Relaxed point defects in AsAl2Sb (P3m1)

Each is one defect in a periodic cell, named by the atoms that it adds and removes. Nearby atoms may have rearranged, and its site needn't be the most stable one. Unless it was free, the lattice is the bulk crystal's, which may come from another functional.

One interstitial H atom (Al24As12HSb12, charge +1), loosely relaxed in r2SCAN+rVV10:
49
Lattice="8.3303 0 -6.8832 -4.1651 7.2142 -6.8832 4.1651 7.2142 6.8832" pbc="T T T"
Sb 4.219 4.896 -10.279
Sb 1.958 8.37 -10.278
Sb 6.02 8.311 -10.183
Al 4.183 4.832 -7.607
Al 2.073 8.416 -7.621
Al 6.224 8.42 -7.494
As 4.16 2.429 -6.884
As 8.315 2.415 -6.875
As -2.058 6.027 -6.922
As 2.089 6.016 -6.883
As 4.129 9.63 -6.852
As 8.319 9.647 -6.874
As 6.262 6.013 -6.84
Al -1.976 5.965 -4.491
Al 0.149 9.722 -4.484
Al 4.103 2.436 -4.422
Al 8.164 2.381 -4.423
Al 2.08 5.955 -4.426
Al 6.275 6.027 -4.377
Al 4.07 9.574 -4.393
Al 8.292 9.678 -4.4
Al 6.235 13.192 -4.421
H -1.33 9.771 -3.6
Sb 2.038 1.232 -3.4
Sb 0.02 4.753 -3.385
Sb 4.184 4.826 -3.389
Sb 8.332 4.76 -3.379
Sb 2 8.338 -3.359
Sb 10.338 8.399 -3.4
Sb 6.204 8.45 -3.399
Sb 4.159 11.98 -3.411
Al 4.186 12.025 -0.757
Al 2.06 1.222 -0.742
Al 0.006 4.826 -0.721
Al 4.172 4.849 -0.731
Al 8.336 4.821 -0.719
Al 2.07 8.432 -0.697
Al 6.246 8.441 -0.737
Al 10.4 8.432 -0.739
Al 0.001 12.046 -0.732
As 4.148 2.425 -0.017
As 2.083 6.025 0.013
As 6.26 6.037 0.003
As 10.419 6.026 0.003
As 4.155 9.63 0.004
Al 2.049 5.995 2.469
Al 6.294 6.052 2.461
Al 4.091 9.577 2.462
Sb 4.186 4.887 3.483

One interstitial H atom (Al24As12HSb12, charge -1), loosely relaxed in r2SCAN+rVV10:
49
Lattice="8.3303 0 -6.8832 -4.1651 7.2142 -6.8832 4.1651 7.2142 6.8832" pbc="T T T"
Sb 6.24 8.406 -10.265
H 3.912 7.078 -8.242
Al 4.122 5.343 -7.744
Al 2.517 8.121 -7.748
Al 6.316 8.456 -7.586
As 4.204 2.578 -6.929
As -2.098 6.041 -6.878
As 0.171 9.556 -6.926
As 6.329 6.074 -6.817
As 4.263 9.667 -6.828
As 1.937 5.93 -6.743
Al 4.122 2.412 -4.481
Al -0.019 9.582 -4.477
Al 8.311 2.365 -4.414
Al -2.132 6.007 -4.412
Al 6.207 5.997 -4.364
Al 4.146 9.601 -4.375
Al 8.306 9.577 -4.396
Al 6.211 13.211 -4.448
Al 2.019 5.975 -4.307
Sb 6.194 1.187 -3.457
Sb 2.069 1.19 -3.404
Sb 4.129 4.778 -3.364
Sb 8.294 4.771 -3.386
Sb 2.05 8.405 -3.375
Sb 6.224 8.397 -3.355
Sb 10.387 8.382 -3.379
Sb -0.026 11.977 -3.406
Sb 4.141 12.011 -3.377
Sb 8.282 11.995 -3.444
Sb -0.08 4.777 -3.346
Al 2.186 1.253 -0.728
Al 0.017 4.802 -0.688
Al 4.205 4.755 -0.695
Al 8.336 4.829 -0.722
Al 2.116 8.401 -0.714
Al 6.337 8.474 -0.687
Al 10.391 8.473 -0.704
Al 0.003 12.049 -0.737
Al 4.1 11.988 -0.71
As 0.047 2.396 0.007
As 2.114 5.992 0.023
As 6.269 6.039 0.021
As 10.41 6.04 -0.021
As 4.181 9.596 0.031
As 0.064 9.651 0.027
Al 2.05 5.98 2.491
Al 6.219 5.991 2.485
Al 4.131 9.596 2.497

One interstitial H atom (Al24As12HSb12, atomic moments summing to 0.4 μB), relaxed in r2SCAN+rVV10:
49
Lattice="8.3303 0 -6.8832 -4.1651 7.2142 -6.8832 4.1651 7.2142 6.8832" pbc="T T T"
Sb 5.728 8.116 -9.991
Al 2.171 8.449 -7.669
Al 4.219 4.86 -7.608
Al 6.275 8.453 -7.471
As 4.192 2.447 -6.872
As -2.023 6.073 -6.858
As 2.13 6.057 -6.886
As 6.293 13.261 -6.859
As 6.308 6.023 -6.821
As 4.184 9.666 -6.809
Al 0.041 9.768 -4.561
Al 4.047 2.433 -4.416
Al 8.188 2.394 -4.391
Al -2.075 5.939 -4.407
Al 2.059 6.022 -4.427
Al 6.264 5.98 -4.367
H -1.502 9.311 -4.394
Al 4.033 9.596 -4.354
Al 8.236 9.591 -4.373
Al 6.24 13.211 -4.398
Sb 2.003 1.22 -3.382
Sb 6.098 1.194 -3.425
Sb 0.011 4.782 -3.378
Sb 4.14 4.835 -3.411
Sb 8.346 4.778 -3.357
Sb 1.913 8.402 -3.373
Sb 6.143 8.394 -3.382
Sb 10.331 8.407 -3.373
Sb 4.149 12.01 -3.387
Sb 8.311 11.987 -3.386
Sb 0.014 12.066 -3.36
Al 4.221 4.879 -0.759
Al 2.155 1.267 -0.719
Al 0.051 4.837 -0.707
Al 8.374 4.844 -0.695
Al 2.094 8.451 -0.709
Al 6.277 8.461 -0.724
Al 10.452 8.454 -0.709
Al 0.052 12.072 -0.7
Al 4.207 12.066 -0.729
As 4.278 2.475 -0.108
As 0.056 2.43 0.039
As 2.131 6.044 0.029
As 6.293 6.062 0.025
As 4.182 9.655 0.014
As 0.037 9.668 0.05
Al 2.08 6.005 2.497
Al 6.254 6.039 2.491
Al 4.076 9.604 2.48
